Relaxed point defects in YSi3 (I4/mmm)

Each is one defect in a periodic cell, named by the atoms that it adds and removes. Nearby atoms may have rearranged, and its site needn't be the most stable one. Unless it was free, the lattice is the bulk crystal's, which may come from another functional.

One interstitial Ni atom (NiSi48Y16), relaxed in PBEsol with the lattice free:
65
Lattice="7.1601 7.1601 0 -7.1601 0 -10.7308 -14.3202 14.3202 -21.4615" pbc="T T T"
Si -15.642 15.66 -28.05
Si -12.928 20.106 -28.118
Si -17.902 13.099 -26.834
Si -13.081 17.92 -26.834
Si -15.642 13.012 -25.617
Si -15.642 15.66 -25.617
Si -12.994 15.66 -25.617
Y -10.738 17.916 -25
Y -14.318 10.789 -24.143
Y -10.77 14.336 -24.143
Y -14.318 14.336 -23.292
Si -12.074 12.093 -22.67
Si -12.074 16.58 -22.67
Si -9.405 16.583 -22.695
Si -9.402 19.253 -22.67
Si -14.318 9.515 -21.485
Si -11.979 14.336 -21.451
Si -9.497 14.336 -21.485
Si -7.158 19.157 -21.451
Si -12.074 9.42 -20.266
Si -9.402 12.093 -20.266
Si -9.402 16.58 -20.266
Si -12.071 12.09 -20.241
Y -7.158 14.336 -19.644
Y -10.77 7.176 -18.794
Y -7.158 10.789 -18.794
Y -10.706 14.336 -18.794
Y -7.158 17.884 -18.794
Y -10.738 10.756 -17.936
Si -8.548 8.566 -17.387
Si -8.482 13.012 -17.319
Si -5.834 13.012 -17.319
Si -5.834 15.66 -17.319
Si -10.734 5.939 -16.103
Ni -7.158 7.176 -16.103
Si -10.734 8.413 -16.103
Si -8.395 10.752 -16.103
Si -5.921 10.752 -16.103
Si -5.834 13.012 -14.886
Si -8.548 5.786 -14.818
Si -8.548 8.566 -14.818
Si -5.768 8.566 -14.818
Y -3.578 10.756 -14.27
Y -7.158 7.176 -12.59
Si -4.911 4.929 -11.964
Si -4.911 9.423 -11.964
Si -2.245 12.09 -11.964
Si -2.241 9.42 -11.94
Si -7.158 4.837 -10.754
Si -4.819 7.176 -10.754
Si -2.337 7.176 -10.721
Si 0.002 9.515 -10.721
Si -4.911 2.263 -9.51
Si -4.914 4.933 -9.535
Si -2.245 4.929 -9.51
Si -2.245 9.423 -9.51
Y 0.002 7.176 -8.885
Y -3.578 3.596 -7.205
Si -1.388 5.786 -6.657
Si 1.392 8.566 -6.657
Si -3.582 1.253 -5.372
Si -1.235 3.6 -5.372
Si 1.392 5.786 -4.087
Y 0.002 3.564 -2.681
Y 3.615 7.176 -2.681
